Relaxed structures from a DFT study of Ni on Si's site at the 30° Shockley partial in Si (Fd-3m)

They can include metastable forms and reference structures, such as a clean host or a free molecule. Learned potentials proposed many of the starting structures, and made any amorphous part.

The defect in the perfect supercell (NiSi575, charge +1, net moment 1 μB), relaxed in r2SCAN:
576
Lattice="20.0042 -18.8602 0 20.0042 18.8602 0 0 0 15.3993" pbc="T T T"
Si 20.003 -16.504 -0.001
Si 22.227 -15.717 0
Si 22.228 -13.359 0.001
Si 17.782 -12.575 0
Si 24.453 -12.573 0.002
Si 11.114 -10.217 -0.002
Si 17.783 -10.216 0
Si 24.452 -10.216 0.003
Si 13.337 -9.431 -0.001
Si 20.006 -9.429 0.001
Si 26.679 -9.429 0.007
Si 13.337 -7.073 0
Si 20.008 -7.072 0.001
Si 8.89 -6.288 -0.001
Si 15.56 -6.286 0.001
Si 22.233 -6.285 0.002
Si 28.928 -6.287 0.007
Si 8.89 -3.93 -0.001
Si 15.559 -3.928 0.001
Si 22.228 -3.928 0.001
Si 28.897 -3.933 0
Si 11.113 -3.144 0
Si 17.781 -3.141 0.001
Si 24.451 -3.143 0.001
Si 4.444 -0.787 -0.001
Si 11.113 -0.785 0.001
Si 17.781 -0.783 0.001
Si 24.449 -0.785 0
Si 6.667 -0.001 0
Si 13.335 0.001 0.001
Si 20.003 0.002 0.001
Si 26.672 -0.001 -0.002
Si 6.667 2.357 0.002
Si 13.335 2.36 0.002
Si 20.003 2.359 0.001
Si 8.889 3.141 0.002
Si 15.556 3.148 0.001
Si 22.226 3.144 0
Si 8.889 5.499 0.005
Si 15.556 5.509 0.001
Si 22.226 5.501 -0.001
Si 11.111 6.278 0.007
Si 17.779 6.289 0
Si 24.449 6.286 -0.001
Si 11.111 8.636 0.015
Si 24.448 8.644 -0.002
Si 13.32 9.44 0.003
Si 20.001 9.431 -0.002
Si 18.894 -15.717 1.924
Si 18.894 -13.359 1.924
Si 25.559 -13.362 1.928
Si 14.448 -12.576 1.923
Si 21.117 -12.573 1.926
Si 14.449 -10.217 1.924
Si 21.118 -10.215 1.926
Si 27.782 -10.22 1.934
Si 10.002 -9.432 1.924
Si 16.672 -9.43 1.925
Si 23.342 -9.429 1.928
Si 10.002 -7.074 1.924
Si 16.672 -7.072 1.925
Si 23.347 -7.073 1.924
Si 30 -7.078 1.947
Si 12.225 -6.287 1.925
Si 18.895 -6.285 1.926
Si 25.573 -6.285 1.927
Si 5.555 -3.931 1.923
Si 12.225 -3.929 1.925
Si 18.893 -3.927 1.926
Si 25.563 -3.929 1.925
Si 32.229 -3.936 1.923
Si 7.778 -3.145 1.924
Si 14.447 -3.143 1.926
Si 21.116 -3.142 1.926
Si 27.785 -3.144 1.926
Si 34.449 -3.145 1.922
Si 1.109 -0.788 1.923
Si 7.778 -0.787 1.925
Si 14.447 -0.785 1.926
Si 21.115 -0.784 1.926
Si 27.785 -0.788 1.922
Si 34.453 -0.788 1.923
Si 3.332 -0.002 1.924
Si 10.001 -0.001 1.926
Si 16.669 0.003 1.926
Si 23.338 0.001 1.925
Si 30.012 -0.022 1.911
Si 36.675 0 1.923
Si 30.012 2.344 1.914
Si 3.332 2.356 1.925
Si 10.001 2.357 1.927
Si 16.669 2.361 1.926
Si 23.337 2.358 1.925
Si 36.675 2.357 1.923
Si 5.555 3.141 1.926
Si 12.223 3.141 1.928
Si 18.892 3.145 1.926
Si 25.56 3.143 1.923
Si 32.23 3.138 1.92
Si 12.223 5.498 1.931
Si 18.891 5.503 1.925
Si 25.561 5.5 1.923
Si 32.23 5.498 1.922
Si 7.777 6.283 1.93
Si 14.441 6.29 1.924
Si 21.114 6.287 1.924
Si 27.784 6.284 1.922
Si 21.113 8.644 1.923
Si 27.784 8.642 1.923
Si 14.443 8.652 1.933
Si 9.998 9.426 1.936
Si 16.663 9.432 1.922
Si 23.336 9.429 1.923
Si 16.638 11.786 1.911
Si 23.334 11.787 1.921
Si 18.871 12.575 1.911
Si 25.558 12.572 1.923
Si 18.887 14.93 1.92
Si 21.112 15.715 1.921
Si 32.216 -6.29 1.955
Si 20.004 -16.503 3.849
Si 22.227 -15.717 3.85
Si 15.56 -13.359 3.849
Si 17.783 -12.572 3.849
Si 11.115 -10.217 3.848
Si 17.784 -10.215 3.85
Si 13.338 -9.431 3.849
Si 13.338 -7.073 3.85
Si 20.009 -7.071 3.85
Si 8.889 -6.289 3.849
Si 8.89 -3.931 3.849
Si 35.563 -3.928 3.846
Si 4.444 -3.145 3.848
Si 11.113 -3.144 3.85
Si 31.115 -3.142 3.845
Si 4.444 -0.788 3.849
Si 24.451 -0.786 3.849
Si 31.119 -0.786 3.845
Si 37.786 -0.785 3.847
Si 0 0 3.848
Si 6.667 -0.002 3.85
Si 26.673 -0.001 3.848
Si 33.341 0.001 3.846
Si 26.673 2.356 3.847
Si 33.342 2.358 3.847
Si 28.898 3.135 3.841
Si 35.564 3.144 3.848
Si 22.225 5.502 3.85
Si 28.898 5.495 3.844
Si 17.778 6.289 3.849
Si 24.449 6.286 3.849
Si 31.119 6.284 3.847
Si 17.778 8.646 3.849
Si 24.448 8.643 3.848
Si 20 9.431 3.847
Si 26.672 9.427 3.848
Si 19.991 11.787 3.841
Si 26.67 11.785 3.848
Si 15.554 12.576 3.847
Si 22.217 12.573 3.843
Si 22.224 14.93 3.846
Si 17.781 15.718 3.846
Si 22.226 -13.36 3.851
Si 24.449 -12.575 3.853
Si 24.448 -10.217 3.854
Si 20.007 -9.429 3.851
Si 26.67 -9.431 3.856
Si 26.668 -7.074 3.858
Si 15.562 -6.286 3.851
Si 22.233 -6.285 3.85
Si 28.886 -6.286 3.865
Si 15.559 -3.928 3.851
Si 22.228 -3.928 3.85
Si 28.895 -3.93 3.851
Si 17.782 -3.14 3.852
Si 24.451 -3.143 3.85
Si 11.113 -0.787 3.851
Si 17.78 -0.781 3.852
Si 13.335 -0.001 3.852
Si 20.004 0.002 3.851
Si 6.666 2.355 3.851
Si 13.335 2.357 3.853
Si 20.003 2.359 3.851
Si 8.889 3.141 3.853
Si 15.556 3.146 3.85
Si 22.226 3.144 3.85
Si 8.889 5.498 3.854
Si 15.556 5.506 3.852
Si 11.111 6.283 3.855
Si 11.11 8.64 3.859
Si 13.331 9.428 3.858
Si 13.339 11.781 3.867
Si 18.894 -15.715 5.774
Si 18.894 -13.358 5.774
Si 25.56 -13.361 5.777
Si 14.449 -12.572 5.773
Si 21.116 -12.573 5.776
Si 14.45 -10.215 5.774
Si 21.116 -10.215 5.777
Si 27.782 -10.218 5.779
Si 10.003 -9.432 5.773
Si 16.673 -9.429 5.775
Si 23.339 -9.43 5.778
Si 10.002 -7.074 5.774
Si 16.676 -7.071 5.776
Si 23.338 -7.072 5.779
Si 30.005 -7.075 5.783
Si 12.225 -6.287 5.775
Si 18.9 -6.285 5.777
Si 25.558 -6.285 5.781
Si 32.222 -6.281 5.775
Si 5.555 -3.931 5.773
Si 12.225 -3.929 5.775
Si 18.894 -3.927 5.776
Si 25.561 -3.929 5.776
Si 32.231 -3.927 5.766
Si 7.778 -3.145 5.774
Si 14.447 -3.143 5.776
Si 21.117 -3.142 5.776
Si 27.782 -3.142 5.774
Si 34.452 -3.14 5.768
Si 1.112 -0.785 5.772
Si 7.778 -0.788 5.775
Si 14.447 -0.785 5.777
Si 21.116 -0.785 5.776
Si 27.784 -0.785 5.773
Si 34.453 -0.783 5.77
Si 3.334 0 5.774
Si 10.001 -0.002 5.776
Si 16.668 0.006 5.777
Si 23.339 0 5.775
Si 30.005 0.003 5.768
Si 36.676 0.002 5.771
Si 3.334 2.357 5.775
Si 10.001 2.356 5.777
Si 16.667 2.366 5.779
Si 23.339 2.357 5.774
Si 30.008 2.359 5.77
Si 36.676 2.359 5.772
Si 5.556 3.142 5.776
Si 12.223 3.142 5.778
Si 18.891 3.146 5.776
Si 25.562 3.142 5.773
Si 32.23 3.144 5.771
Si 12.223 5.499 5.779
Si 18.89 5.504 5.776
Si 25.561 5.499 5.773
Si 32.231 5.501 5.772
Si 7.778 6.285 5.778
Si 14.445 6.286 5.779
Si 21.113 6.288 5.774
Si 27.786 6.28 5.772
Si 14.448 8.642 5.781
Si 21.112 8.645 5.774
Si 27.785 8.64 5.772
Si 9.999 9.429 5.781
Si 16.667 9.432 5.775
Si 23.335 9.43 5.773
Si 16.672 11.788 5.769
Si 23.329 11.787 5.771
Si 18.892 12.576 5.771
Si 25.555 12.572 5.772
Si 18.894 14.933 5.77
Si 21.116 15.718 5.772
Si 20.006 -16.501 7.698
Si 22.228 -15.716 7.7
Si 15.561 -13.357 7.698
Si 22.228 -13.359 7.7
Si 17.784 -12.571 7.7
Si 24.45 -12.573 7.702
Si 11.115 -10.217 7.699
Si 17.785 -10.214 7.701
Si 24.451 -10.216 7.702
Si 13.338 -9.43 7.699
Si 20.008 -9.428 7.702
Si 26.672 -9.43 7.704
Si 13.338 -7.073 7.7
Si 20.012 -7.071 7.705
Si 26.674 -7.073 7.704
Si 8.888 -6.288 7.698
Si 15.561 -6.286 7.7
Si 22.237 -6.285 7.708
Si 28.892 -6.284 7.703
Si 8.89 -3.93 7.699
Si 15.559 -3.928 7.701
Si 22.229 -3.928 7.702
Si 28.896 -3.928 7.698
Si 35.566 -3.925 7.691
Si 4.446 -3.144 7.698
Si 11.113 -3.144 7.7
Si 17.782 -3.141 7.701
Si 24.451 -3.143 7.701
Si 31.115 -3.135 7.684
Si 4.445 -0.786 7.699
Si 11.113 -0.786 7.701
Si 17.781 -0.782 7.701
Si 24.451 -0.786 7.701
Si 31.119 -0.781 7.691
Si 37.788 -0.783 7.695
Si 0.002 0.002 7.697
Si 6.668 -0.001 7.7
Si 13.335 0.001 7.702
Si 20.004 0.002 7.7
Si 26.673 0 7.699
Si 33.342 0.004 7.693
Si 6.668 2.357 7.701
Si 13.335 2.359 7.703
Si 20.003 2.36 7.7
Si 26.673 2.357 7.699
Si 33.343 2.36 7.695
Si 8.89 3.143 7.702
Si 22.227 3.144 7.699
Si 28.896 3.138 7.698
Si 35.565 3.146 7.697
Si 15.555 3.152 7.707
Si 8.89 5.5 7.702
Si 15.554 5.513 7.709
Si 22.226 5.502 7.699
Si 28.897 5.497 7.699
Si 11.112 6.287 7.703
Si 17.779 6.29 7.702
Si 24.449 6.286 7.698
Si 31.119 6.285 7.698
Si 11.112 8.644 7.704
Si 17.778 8.647 7.701
Si 24.448 8.644 7.698
Si 13.332 9.434 7.704
Si 20.001 9.432 7.7
Si 26.672 9.427 7.697
Si 13.343 11.787 7.684
Si 19.998 11.788 7.698
Si 26.669 11.785 7.697
Si 15.559 12.579 7.692
Si 22.223 12.574 7.699
Si 22.227 14.931 7.696
Si 17.784 15.72 7.694
Si 18.896 -15.714 9.623
Si 18.896 -13.357 9.624
Si 25.562 -13.359 9.626
Si 14.449 -12.575 9.624
Si 21.119 -12.571 9.626
Si 14.449 -10.216 9.624
Si 21.12 -10.214 9.627
Si 27.787 -10.215 9.626
Si 10.002 -9.432 9.623
Si 16.672 -9.43 9.625
Si 23.345 -9.428 9.629
Si 10.001 -7.074 9.623
Si 16.672 -7.072 9.626
Si 23.355 -7.071 9.636
Si 30.012 -7.07 9.624
Si 12.225 -6.287 9.624
Si 18.896 -6.285 9.627
Si 25.585 -6.284 9.638
Si 32.227 -6.273 9.596
Si 5.556 -3.93 9.623
Si 12.225 -3.929 9.625
Si 18.893 -3.927 9.626
Si 25.564 -3.928 9.627
Si 32.232 -3.92 9.602
Si 7.779 -3.144 9.624
Si 14.447 -3.143 9.626
Si 21.116 -3.142 9.626
Si 27.785 -3.143 9.623
Si 34.454 -3.138 9.613
Si 1.112 -0.785 9.622
Si 7.779 -0.786 9.625
Si 14.447 -0.785 9.626
Si 21.115 -0.784 9.626
Si 27.785 -0.787 9.624
Si 34.456 -0.782 9.616
Si 3.335 0.001 9.624
Si 10.002 0.001 9.626
Si 16.669 0.003 9.626
Si 23.338 0.001 9.625
Si 30.009 -0.011 9.622
Si 36.678 0.003 9.619
Si 3.334 2.358 9.624
Si 10.002 2.36 9.627
Si 16.669 2.362 9.628
Si 23.338 2.358 9.624
Si 30.01 2.352 9.625
Si 36.677 2.36 9.621
Si 5.557 3.144 9.625
Si 12.224 3.146 9.628
Si 18.892 3.146 9.626
Si 25.561 3.143 9.623
Si 32.23 3.141 9.621
Si 12.224 5.506 9.629
Si 18.892 5.503 9.626
Si 25.561 5.5 9.623
Si 32.23 5.5 9.623
Si 7.78 6.288 9.627
Si 14.439 6.306 9.638
Si 21.115 6.288 9.624
Si 27.784 6.284 9.623
Si 21.114 8.645 9.624
Si 27.784 8.642 9.623
Si 14.438 8.674 9.639
Si 10.003 9.434 9.627
Si 16.666 9.436 9.628
Si 23.337 9.43 9.623
Si 16.66 11.79 9.618
Si 23.335 11.787 9.624
Si 18.886 12.578 9.626
Si 25.559 12.572 9.623
Si 18.895 14.933 9.618
Si 21.118 15.718 9.621
Si 20.006 -16.501 11.548
Si 22.23 -15.714 11.55
Si 15.56 -13.36 11.549
Si 17.783 -12.574 11.549
Si 11.114 -10.217 11.549
Si 13.337 -9.431 11.549
Si 13.337 -7.073 11.549
Si 8.89 -6.288 11.549
Si 8.89 -3.93 11.549
Si 28.9 -3.929 11.549
Si 35.569 -3.924 11.535
Si 31.128 -3.169 11.54
Si 4.445 -3.144 11.548
Si 11.113 -3.144 11.55
Si 4.445 -0.785 11.549
Si 24.45 -0.785 11.55
Si 37.787 -0.783 11.544
Si 0.003 0.002 11.547
Si 6.668 0.001 11.55
Si 26.672 -0.001 11.549
Si 33.342 -0.006 11.542
Si 26.672 2.357 11.548
Si 33.342 2.356 11.547
Si 22.226 3.144 11.549
Si 28.896 3.137 11.548
Si 35.565 3.141 11.547
Si 22.226 5.502 11.549
Si 28.896 5.497 11.548
Si 24.449 6.286 11.548
Si 31.118 6.284 11.548
Si 24.448 8.644 11.548
Si 20.002 9.431 11.549
Si 26.672 9.428 11.548
Si 19.996 11.788 11.549
Si 26.671 11.786 11.548
Si 15.54 12.585 11.549
Si 22.222 12.574 11.548
Si 22.225 14.931 11.547
Si 17.788 15.722 11.543
Si 22.23 -13.356 11.551
Si 24.456 -12.57 11.552
Si 17.784 -10.216 11.55
Si 24.457 -10.212 11.554
Si 20.007 -9.429 11.551
Si 26.686 -9.425 11.554
Si 20.009 -7.071 11.552
Si 26.709 -7.071 11.57
Si 15.56 -6.286 11.55
Si 22.234 -6.285 11.553
Si 28.959 -6.282 11.577
Si 15.559 -3.928 11.55
Si 22.228 -3.928 11.551
Si 17.781 -3.141 11.551
Si 24.451 -3.142 11.551
Si 11.113 -0.785 11.55
Si 17.781 -0.783 11.551
Si 31.126 -0.795 11.55
Si 13.335 0.001 11.551
Si 20.004 0.002 11.55
Si 6.669 2.359 11.55
Si 13.335 2.36 11.552
Si 20.003 2.359 11.55
Si 8.892 3.146 11.552
Si 15.556 3.149 11.552
Si 8.893 5.506 11.552
Si 15.556 5.51 11.554
Si 11.115 6.291 11.554
Si 17.78 6.29 11.551
Si 17.779 8.647 11.551
Si 11.116 8.654 11.553
Si 13.317 9.483 11.576
Si 13.277 11.874 11.564
Si 32.231 -4.054 13.435
Si 18.89 -15.723 13.473
Si 18.892 -13.363 13.474
Si 25.569 -13.349 13.477
Si 14.448 -12.576 13.473
Si 21.117 -12.575 13.475
Si 14.448 -10.217 13.474
Si 21.117 -10.216 13.476
Si 27.797 -10.195 13.481
Si 10.002 -9.432 13.473
Si 16.672 -9.43 13.475
Si 23.343 -9.429 13.477
Si 10.002 -7.074 13.474
Si 16.672 -7.072 13.475
Si 23.346 -7.072 13.477
Si 30.134 -7.033 13.511
Si 12.225 -6.287 13.474
Si 18.895 -6.285 13.476
Si 25.575 -6.284 13.479
Ni 32.286 -6.322 13.477
Si 5.556 -3.93 13.473
Si 12.225 -3.929 13.475
Si 18.893 -3.927 13.476
Si 25.564 -3.927 13.476
Si 34.442 -3.182 13.462
Si 7.779 -3.144 13.474
Si 14.447 -3.143 13.475
Si 21.116 -3.142 13.476
Si 27.787 -3.146 13.474
Si 1.111 -0.785 13.472
Si 7.779 -0.786 13.475
Si 14.447 -0.784 13.476
Si 21.115 -0.784 13.475
Si 27.783 -0.789 13.473
Si 34.437 -0.803 13.467
Si 3.336 0.002 13.473
Si 10.002 0 13.475
Si 16.669 0.003 13.476
Si 23.338 0.001 13.474
Si 30.009 -0.013 13.47
Si 36.669 -0.016 13.47
Si 36.669 2.348 13.472
Si 3.337 2.362 13.474
Si 10.002 2.359 13.476
Si 16.669 2.362 13.476
Si 23.338 2.358 13.474
Si 30.009 2.351 13.472
Si 5.562 3.149 13.475
Si 12.224 3.145 13.477
Si 18.892 3.145 13.475
Si 25.561 3.143 13.473
Si 32.23 3.138 13.471
Si 12.224 5.506 13.478
Si 18.891 5.503 13.475
Si 25.561 5.5 13.473
Si 32.23 5.499 13.472
Si 7.794 6.298 13.479
Si 14.442 6.299 13.477
Si 21.114 6.288 13.474
Si 27.784 6.283 13.473
Si 21.113 8.645 13.473
Si 27.784 8.642 13.473
Si 14.438 8.664 13.479
Si 16.665 9.434 13.474
Si 23.337 9.43 13.473
Si 10.038 9.451 13.487
Si 16.648 11.79 13.47
Si 23.334 11.787 13.473
Si 18.879 12.575 13.472
Si 25.558 12.572 13.473
Si 18.888 14.931 13.47
Si 21.114 15.718 13.472
Si 15.559 -13.362 15.397
Si 26.688 -7.076 15.397
Si 35.553 -3.934 15.395
Si 31.134 -3.202 15.371
Si 4.444 -3.144 15.397
Si 31.129 -0.817 15.379
Si 37.782 -0.789 15.397
Si -0.002 -0.002 15.397
Si 33.341 -0.013 15.394
Si 26.672 2.356 15.398
Si 33.34 2.351 15.395
Si 28.896 3.137 15.396
Si 35.563 3.138 15.397
Si 28.896 5.497 15.397
Si 31.118 6.284 15.397
Si 17.778 8.646 15.398
Si 26.672 9.428 15.398
Si 13.235 11.808 15.387
Si 19.994 11.788 15.395
Si 26.671 11.786 15.398
Si 15.501 12.573 15.373
Si 22.22 12.573 15.396
Si 22.224 14.93 15.397
Si 17.777 15.714 15.395
